Relaxed structures from a DFT study of interstitial K at the Frank partial of interstitial type in Si (Fd-3m)

They can include metastable forms and reference structures, such as a clean host or a free molecule. Learned potentials proposed many of the starting structures, and made any amorphous part.

The defect in the dipole's cell (KSi624, charge +3), relaxed in r2SCAN:
625
Lattice="20.0514 -20.3168 -0.0005 20.2121 20.3168 -0.0013 0 0 15.3992" pbc="T T T"
Si 23.079 -12.96 0.003
Si 25.363 -12.413 0.037
Si 18.642 -9.778 0.025
Si 14.161 -9.117 -0.001
Si 14.155 -6.739 0.042
Si 32.25 -3.922 -0.001
Si 30.036 4.577 0.019
Si 18.813 9.006 0.038
Si 21.059 9.762 0.006
Si 14.342 12.377 0.039
Si 16.623 12.938 -0.002
Si 25.373 -10.072 0.077
Si 27.664 -9.556 0.123
Si 20.887 -9.046 0.051
Si 27.654 -7.178 0.147
Si 20.896 -6.704 0.094
Si 23.17 -6.047 0.121
Si 16.385 -5.891 0.074
Si 16.39 -3.516 0.127
Si 11.808 -2.807 0.123
Si 18.664 -2.749 0.144
Si 23.356 3.509 0.15
Si 23.36 5.916 0.053
Si 16.515 5.965 0.107
Si 9.786 6.541 0.146
Si 18.795 6.655 0.077
Si 12.056 7.117 0.133
Si 12.048 9.498 0.122
Si 14.335 10.032 0.071
Si 29.926 -6.612 0.168
Si 29.94 -4.224 0.241
Si 23.183 -3.691 0.165
Si 25.463 -3.056 0.201
Si 18.71 -0.377 0.206
Si 20.982 0.358 0.218
Si 21.064 2.736 0.15
Si 14.182 2.883 0.179
Si 16.471 3.591 0.15
Si 9.769 4.144 0.19
Si 14.186 0.466 0.289
Si 25.36 -0.694 0.36
Si 11.924 -0.299 0.431
Si 27.614 4.254 0.487
Si 27.524 0 0.864
Si 8.302 -1.337 1.473
Si 31.341 1.339 1.478
Si 6.014 -1.134 1.596
Si 33.636 1.142 1.624
Si 33.729 -1.125 1.687
Si 5.959 1.129 1.666
Si 3.847 1.955 1.743
Si 37.81 1.972 1.75
Si 26.874 6.239 1.662
Si 22.085 18.347 1.733
Si 19.745 -19.153 1.763
Si 17.558 -16.004 1.848
Si 6.383 -4.753 1.836
Si 8.505 -3.63 1.839
Si 35.84 -1.96 1.752
Si 26.962 2.375 1.787
Si 31.174 3.672 1.833
Si 33.306 4.79 1.845
Si 28.933 7.406 1.844
Si 22.128 16.008 1.83
Si 19.935 19.153 1.755
Si 24.119 -16.063 1.883
Si 19.754 -15.213 1.865
Si 13.096 -13.193 1.866
Si 19.752 -12.884 1.906
Si 15.277 -12.232 1.893
Si 21.988 -12.164 1.932
Si 15.277 -9.875 1.928
Si 10.853 -9.501 1.881
Si 10.876 -7.142 1.883
Si 33.33 -4.762 1.929
Si 35.624 -4.263 1.882
Si 6.369 4.729 1.915
Si 22.21 9.023 1.932
Si 28.928 9.738 1.874
Si 24.422 9.918 1.903
Si 17.712 12.137 1.925
Si 24.43 12.27 1.879
Si 19.946 12.872 1.892
Si 26.614 13.242 1.856
Si 19.935 15.204 1.855
Si 26.447 -13.263 1.962
Si 22.004 -9.832 1.975
Si 24.282 -9.221 2.006
Si 17.502 -9.034 1.955
Si 24.294 -6.864 2.046
Si 17.509 -6.677 1.999
Si 12.997 -6.008 1.973
Si 19.765 -5.923 2.024
Si 12.977 -3.582 2.041
Si 24.53 2.51 2.001
Si 19.94 5.877 2.003
Si 22.203 6.656 1.969
Si 15.407 6.809 2.029
Si 15.423 9.172 1.997
Si 17.699 9.801 1.962
Si 13.26 13.228 1.969
Si 28.747 -10.467 2.052
Si 31.009 -7.534 2.078
Si 26.579 -6.27 2.082
Si 26.603 -3.878 2.13
Si 19.781 -3.567 2.07
Si 22.059 -2.872 2.097
Si 15.237 -2.737 2.061
Si 17.577 0.411 2.14
Si 17.613 2.785 2.079
Si 10.804 3.143 2.148
Si 19.904 3.513 2.06
Si 13.087 3.785 2.095
Si 13.124 6.189 2.061
Si 8.706 7.471 2.058
Si 10.968 10.407 2.054
Si 28.902 -3.307 2.231
Si 22.026 -0.512 2.167
Si 15.312 -0.346 2.188
Si 24.268 0.165 2.239
Si 10.887 0.71 2.43
Si 28.806 -0.945 2.641
Si 8.832 -0.073 3.338
Si 30.838 0.062 3.359
Si 5.034 -1.919 3.544
Si 32.52 -1.603 3.601
Si 2.876 -1.156 3.647
Si 7.162 1.592 3.583
Si 34.627 1.933 3.567
Si 20.758 -18.347 3.689
Si 36.836 -1.152 3.674
Si 2.846 1.156 3.671
Si 36.786 1.163 3.658
Si 25.664 6.68 3.73
Si 18.924 18.342 3.685
Si 20.828 -16.006 3.787
Si 23.049 -15.271 3.812
Si 16.461 -15.235 3.776
Si 16.435 -12.913 3.814
Si 18.647 -12.111 3.835
Si 11.964 -10.22 3.808
Si 7.573 -7.674 3.79
Si 9.714 -6.524 3.8
Si 5.178 -4.208 3.752
Si 9.731 -4.137 3.79
Si 32.245 -3.898 3.849
Si 7.45 3.876 3.837
Si 29.93 4.138 3.77
Si 34.5 4.228 3.764
Si 23.404 5.842 3.843
Si 29.982 6.562 3.758
Si 32.122 7.727 3.783
Si 25.628 9.122 3.769
Si 27.748 10.281 3.801
Si 21.058 12.101 3.819
Si 16.621 12.939 3.848
Si 23.262 12.931 3.795
Si 16.64 15.255 3.808
Si 23.221 15.251 3.762
Si 18.857 16 3.775
Si 23.079 -12.959 3.855
Si 25.363 -12.414 3.889
Si 25.374 -10.073 3.93
Si 18.648 -9.772 3.877
Si 14.124 -9.164 3.855
Si 20.896 -9.033 3.904
Si 14.137 -6.772 3.896
Si 20.914 -6.686 3.946
Si 16.369 -5.91 3.928
Si 23.409 3.447 3.918
Si 18.796 6.653 3.923
Si 18.813 9.004 3.887
Si 21.061 9.758 3.853
Si 14.335 10.031 3.923
Si 14.342 12.376 3.892
Si 27.665 -9.559 3.977
Si 27.657 -7.182 4.005
Si 29.933 -6.63 4.034
Si 23.194 -6.014 3.975
Si 23.227 -3.643 4.02
Si 16.378 -3.531 3.982
Si 11.806 -2.811 3.976
Si 18.653 -2.761 3.999
Si 27.95 2.582 3.966
Si 21.088 2.712 3.961
Si 14.18 2.883 4.029
Si 16.469 3.59 3.999
Si 9.77 4.144 4.041
Si 16.515 5.964 3.956
Si 9.786 6.541 3.997
Si 12.057 7.116 3.985
Si 12.048 9.496 3.975
Si 29.948 -4.251 4.116
Si 25.518 -2.96 4.062
Si 18.691 -0.388 4.067
Si 20.959 0.342 4.078
Si 14.184 0.465 4.14
Si 25.503 -0.552 4.185
Si 11.922 -0.301 4.282
Si 27.798 0.137 4.453
Si 8.302 -1.338 5.323
Si 6.015 -1.132 5.445
Si 31.356 1.338 5.353
Si 33.727 -1.128 5.526
Si 5.96 1.13 5.516
Si 33.648 1.137 5.473
Si 19.736 -19.15 5.608
Si 35.837 -1.962 5.599
Si 3.849 1.956 5.593
Si 37.798 1.973 5.59
Si 22.08 18.354 5.581
Si 19.929 19.156 5.604
Si 24.12 -16.061 5.734
Si 17.552 -16.002 5.696
Si 19.75 -15.212 5.715
Si 13.079 -13.204 5.708
Si 15.264 -12.235 5.737
Si 10.814 -9.569 5.729
Si 10.861 -7.188 5.732
Si 6.38 -4.756 5.686
Si 35.625 -4.265 5.733
Si 8.502 -3.632 5.689
Si 31.163 3.647 5.684
Si 33.286 4.783 5.69
Si 26.757 5.987 5.724
Si 28.851 7.206 5.702
Si 28.895 9.594 5.714
Si 24.456 9.848 5.702
Si 24.445 12.222 5.697
Si 19.943 12.872 5.738
Si 26.61 13.237 5.703
Si 19.931 15.205 5.703
Si 22.121 16.016 5.675
Si 26.449 -13.262 5.813
Si 19.754 -12.882 5.756
Si 21.991 -12.159 5.783
Si 15.277 -9.878 5.777
Si 22.01 -9.826 5.826
Si 17.504 -9.028 5.804
Si 17.519 -6.668 5.848
Si 12.982 -6.032 5.823
Si 33.328 -4.751 5.775
Si 26.743 3.528 5.828
Si 6.37 4.73 5.766
Si 19.958 5.868 5.834
Si 22.236 6.624 5.779
Si 22.226 8.995 5.759
Si 15.422 9.171 5.847
Si 17.698 9.801 5.809
Si 17.71 12.138 5.773
Si 13.26 13.235 5.818
Si 28.749 -10.467 5.905
Si 24.288 -9.21 5.857
Si 31.012 -7.539 5.94
Si 24.305 -6.85 5.897
Si 26.589 -6.246 5.931
Si 19.78 -5.902 5.873
Si 12.97 -3.598 5.891
Si 19.808 -3.54 5.918
Si 22.095 -2.819 5.944
Si 15.229 -2.746 5.912
Si 24.485 2.695 5.9
Si 17.623 2.781 5.918
Si 19.924 3.504 5.884
Si 13.087 3.785 5.946
Si 13.124 6.188 5.912
Si 15.406 6.808 5.878
Si 8.708 7.472 5.909
Si 10.971 10.404 5.911
Si 26.619 -3.845 5.98
Si 15.303 -0.351 6.042
Si 22.117 -0.444 6.002
Si 17.566 0.407 5.995
Si 10.805 3.143 5.999
Si 28.902 -3.227 6.068
Si 24.386 0.303 6.066
Si 10.888 0.71 6.281
Si 28.825 -0.814 6.42
Si 8.832 -0.072 7.186
Si 30.867 0.068 7.234
Si 5.032 -1.916 7.39
Si 7.162 1.593 7.433
Si 34.635 1.932 7.415
Si 20.753 -18.345 7.534
Si 32.538 -1.6 7.455
Si 2.875 -1.153 7.494
Si 36.832 -1.153 7.523
Si 2.842 1.159 7.518
Si 36.792 1.163 7.508
Si 18.92 18.342 7.534
Si 20.826 -16.005 7.635
Si 16.452 -15.235 7.623
Si 9.711 -6.534 7.643
Si 5.174 -4.204 7.595
Si 9.731 -4.144 7.635
Si 29.958 4.166 7.644
Si 34.49 4.226 7.609
Si 29.994 6.562 7.63
Si 25.582 6.768 7.643
Si 32.126 7.725 7.635
Si 25.595 9.171 7.647
Si 27.747 10.255 7.636
Si 27.789 12.623 7.625
Si 23.265 12.919 7.61
Si 23.222 15.242 7.591
Si 18.856 15.999 7.625
Si 23.049 -15.269 7.661
Si 23.083 -12.957 7.703
Si 16.429 -12.912 7.658
Si 25.367 -12.409 7.738
Si 18.644 -12.108 7.682
Si 11.961 -10.226 7.657
Si 18.651 -9.768 7.725
Si 14.122 -9.166 7.702
Si 14.139 -6.775 7.743
Si 32.248 -3.89 7.7
Si 7.451 3.876 7.687
Si 23.351 5.89 7.734
Si 18.817 9 7.727
Si 21.067 9.746 7.683
Si 21.06 12.092 7.656
Si 14.341 12.381 7.742
Si 16.621 12.939 7.698
Si 16.639 15.255 7.659
Si 25.378 -10.066 7.779
Si 27.668 -9.548 7.826
Si 20.9 -9.025 7.752
Si 20.923 -6.675 7.794
Si 23.203 -5.994 7.822
Si 16.372 -5.907 7.775
Si 16.384 -3.529 7.828
Si 11.804 -2.816 7.824
Si 18.661 -2.754 7.845
Si 21.051 2.729 7.829
Si 27.901 2.807 7.826
Si 23.328 3.508 7.808
Si 16.478 3.588 7.843
Si 16.521 5.962 7.799
Si 9.788 6.54 7.848
Si 18.804 6.648 7.759
Si 12.058 7.115 7.837
Si 12.05 9.495 7.829
Si 14.335 10.034 7.772
Si 27.66 -7.166 7.852
Si 29.93 -6.595 7.879
Si 23.242 -3.619 7.867
Si 25.529 -2.917 7.905
Si 18.712 -0.382 7.908
Si 20.987 0.357 7.914
Si 14.186 2.881 7.876
Si 9.771 4.144 7.891
Si 29.941 -4.2 7.953
Si 25.52 -0.495 8.024
Si 14.182 0.464 7.992
Si 11.92 -0.303 8.133
Si 27.777 0.28 8.217
Si 8.301 -1.337 9.169
Si 31.379 1.352 9.217
Si 6.013 -1.132 9.293
Si 33.666 1.143 9.327
Si 33.731 -1.122 9.384
Si 5.957 1.13 9.364
Si 3.844 1.955 9.442
Si 37.805 1.974 9.439
Si 22.083 18.347 9.425
Si 19.741 -19.152 9.458
Si 17.55 -16.001 9.542
Si 6.38 -4.752 9.524
Si 8.502 -3.63 9.532
Si 35.839 -1.961 9.453
Si 33.296 4.787 9.549
Si 24.413 9.924 9.546
Si 24.424 12.274 9.54
Si 26.609 13.243 9.536
Si 19.935 15.199 9.548
Si 22.126 16.007 9.513
Si 19.933 19.154 9.451
Si 24.12 -16.063 9.582
Si 19.749 -15.21 9.563
Si 13.086 -13.201 9.558
Si 19.759 -12.88 9.6
Si 15.27 -12.231 9.586
Si 21.995 -12.155 9.629
Si 15.28 -9.874 9.623
Si 10.816 -9.56 9.577
Si 10.862 -7.182 9.578
Si 33.324 -4.746 9.628
Si 35.623 -4.263 9.584
Si 31.175 3.656 9.556
Si 6.37 4.73 9.615
Si 26.722 6.082 9.598
Si 28.849 7.234 9.558
Si 22.204 9.024 9.619
Si 28.894 9.615 9.565
Si 17.715 12.134 9.62
Si 19.949 12.865 9.582
Si 26.45 -13.262 9.662
Si 22.014 -9.821 9.673
Si 24.291 -9.201 9.704
Si 17.507 -9.024 9.651
Si 24.31 -6.839 9.744
Si 17.523 -6.664 9.695
Si 12.985 -6.029 9.669
Si 19.784 -5.895 9.721
Si 12.973 -3.595 9.738
Si 26.704 3.643 9.727
Si 19.931 5.879 9.694
Si 22.189 6.659 9.652
Si 15.412 6.807 9.725
Si 15.427 9.17 9.693
Si 17.703 9.797 9.654
Si 13.259 13.24 9.67
Si 28.749 -10.465 9.751
Si 31.007 -7.52 9.784
Si 26.592 -6.227 9.776
Si 26.622 -3.818 9.821
Si 19.814 -3.532 9.766
Si 22.101 -2.807 9.791
Si 15.233 -2.743 9.759
Si 22.124 -0.429 9.849
Si 17.581 0.409 9.84
Si 24.469 2.735 9.754
Si 17.614 2.785 9.776
Si 10.807 3.143 9.847
Si 19.903 3.515 9.751
Si 13.092 3.784 9.794
Si 13.129 6.186 9.76
Si 8.708 7.473 9.757
Si 10.969 10.416 9.758
Si 28.896 -3.162 9.903
Si 15.313 -0.35 9.888
Si 24.387 0.334 9.91
Si 10.886 0.711 10.129
Si 28.807 -0.712 10.234
Si 8.83 -0.072 11.034
Si 30.863 0.101 11.097
Si 5.033 -1.917 11.239
Si 32.526 -1.587 11.307
Si 2.873 -1.161 11.343
Si 7.159 1.592 11.282
Si 34.65 1.939 11.268
Si 20.754 -18.347 11.386
Si 5.178 -4.207 11.442
Si 36.844 -1.153 11.37
Si 2.841 1.153 11.368
Si 36.803 1.164 11.359
Si 25.521 6.911 11.447
Si 23.218 15.258 11.445
Si 18.93 18.339 11.382
Si 20.827 -16.006 11.482
Si 23.048 -15.27 11.509
Si 16.462 -15.232 11.476
Si 16.447 -12.908 11.5
Si 18.656 -12.106 11.527
Si 11.968 -10.207 11.504
Si 14.13 -9.155 11.548
Si 7.573 -7.657 11.468
Si 9.714 -6.515 11.487
Si 9.731 -4.131 11.48
Si 7.451 3.876 11.535
Si 29.96 4.21 11.508
Si 34.5 4.233 11.465
Si 30 6.604 11.485
Si 32.139 7.747 11.481
Si 25.562 9.277 11.475
Si 21.057 9.76 11.547
Si 27.74 10.305 11.471
Si 21.056 12.103 11.513
Si 16.626 12.936 11.546
Si 23.256 12.942 11.466
Si 16.645 15.252 11.506
Si 18.863 15.996 11.472
Si 23.081 -12.958 11.552
Si 25.365 -12.41 11.586
Si 25.377 -10.068 11.625
Si 18.655 -9.766 11.571
Si 20.902 -9.024 11.599
Si 14.142 -6.766 11.591
Si 20.922 -6.675 11.642
Si 16.376 -5.902 11.622
Si 32.241 -3.88 11.554
Si 23.337 5.923 11.586
Si 18.795 6.654 11.622
Si 18.812 9.005 11.584
Si 14.338 10.031 11.619
Si 14.345 12.376 11.587
Si 27.668 -9.55 11.67
Si 27.657 -7.17 11.692
Si 29.922 -6.578 11.723
Si 23.2 -5.997 11.67
Si 23.235 -3.622 11.715
Si 16.387 -3.523 11.676
Si 11.806 -2.809 11.67
Si 18.664 -2.748 11.693
Si 21.055 2.741 11.687
Si 14.184 2.882 11.729
Si 27.829 2.96 11.731
Si 23.332 3.533 11.67
Si 16.473 3.591 11.7
Si 9.771 4.144 11.739
Si 16.515 5.965 11.655
Si 9.788 6.541 11.696
Si 12.059 7.116 11.683
Si 12.051 9.497 11.673
Si 29.927 -4.171 11.789
Si 25.518 -2.923 11.753
Si 18.72 -0.376 11.759
Si 20.997 0.366 11.767
Si 14.185 0.465 11.838
Si 25.486 -0.5 11.875
Si 11.923 -0.3 11.98
Si 27.721 0.268 12.08
Si 8.301 -1.334 13.02
Si 6.013 -1.134 13.144
Si 31.436 1.368 13.09
Si 33.743 -1.13 13.226
Si 5.957 1.129 13.215
Si 33.709 1.139 13.19
Si 19.742 -19.154 13.31
Si 35.852 -1.966 13.296
Si 3.845 1.953 13.291
Si 37.805 1.972 13.295
Si 22.085 18.346 13.282
Si 19.934 19.152 13.304
Si 24.118 -16.064 13.431
Si 17.557 -16.003 13.393
Si 19.754 -15.213 13.412
Si 13.124 -13.169 13.393
Si 15.301 -12.218 13.427
Si 10.829 -9.524 13.421
Si 10.865 -7.155 13.424
Si 6.381 -4.745 13.377
Si 35.629 -4.267 13.43
Si 8.505 -3.627 13.384
Si 31.189 3.738 13.432
Si 33.324 4.819 13.41
Si 26.657 6.319 13.379
Si 28.857 7.33 13.392
Si 28.894 9.688 13.4
Si 24.402 9.96 13.405
Si 24.418 12.3 13.397
Si 19.947 12.871 13.439
Si 26.611 13.252 13.391
Si 19.936 15.203 13.402
Si 22.129 16.006 13.376
Si 26.448 -13.263 13.511
Si 19.753 -12.884 13.453
Si 21.989 -12.163 13.479
Si 15.291 -9.861 13.469
Si 22.005 -9.831 13.522
Si 17.516 -9.019 13.498
Si 17.525 -6.658 13.543
Si 12.991 -6.015 13.517
Si 33.331 -4.758 13.467
Si 6.369 4.729 13.464
Si 22.197 6.662 13.521
Si 22.204 9.031 13.478
Si 15.424 9.171 13.546
Si 17.7 9.801 13.51
Si 17.714 12.137 13.473
Si 13.261 13.231 13.513
Si 28.748 -10.465 13.599
Si 24.283 -9.217 13.551
Si 31.007 -7.524 13.621
Si 24.295 -6.86 13.591
Si 26.58 -6.263 13.62
Si 19.785 -5.894 13.569
Si 12.974 -3.586 13.586
Si 19.813 -3.528 13.614
Si 22.101 -2.807 13.642
Si 15.235 -2.739 13.607
Si 17.617 2.787 13.63
Si 24.484 2.779 13.625
Si 19.91 3.516 13.612
Si 13.088 3.785 13.645
Si 26.611 3.97 13.628
Si 19.936 5.881 13.552
Si 13.125 6.188 13.61
Si 15.407 6.809 13.578
Si 8.707 7.473 13.606
Si 10.968 10.413 13.6
Si 26.592 -3.869 13.663
Si 22.135 -0.42 13.708
Si 15.311 -0.346 13.736
Si 17.577 0.412 13.686
Si 10.805 3.143 13.697
Si 28.862 -3.219 13.779
Si 24.41 0.338 13.787
Si 10.887 0.71 13.979
Si 28.705 -0.805 14.204
K 28.821 2.057 14.473
Si 8.831 -0.073 14.886
Si 30.878 -0.02 14.917
Si 5.035 -1.92 15.092
Si 7.16 1.591 15.132
Si 34.655 1.938 15.139
Si 20.756 -18.348 15.237
Si 32.563 -1.641 15.151
Si 2.877 -1.159 15.197
Si 36.838 -1.155 15.224
Si 2.844 1.154 15.22
Si 36.807 1.16 15.218
Si 18.927 18.34 15.236
Si 20.827 -16.007 15.334
Si 16.471 -15.233 15.326
Si 7.576 -7.647 15.326
Si 9.719 -6.51 15.343
Si 5.18 -4.209 15.299
Si 9.733 -4.127 15.334
Si 34.514 4.231 15.32
Si 30.115 6.871 15.31
Si 25.514 6.986 15.314
Si 32.248 7.861 15.321
Si 25.553 9.33 15.341
Si 27.75 10.318 15.336
Si 23.265 12.929 15.342
Si 23.223 15.249 15.309
Si 18.861 15.998 15.325
Si 23.048 -15.272 15.359
Si 16.434 -12.912 15.361
Si 18.645 -12.115 15.382
Si 12.008 -10.125 15.351
Si 7.449 3.876 15.385
Si 21.058 12.104 15.369
Si 16.643 15.254 15.358
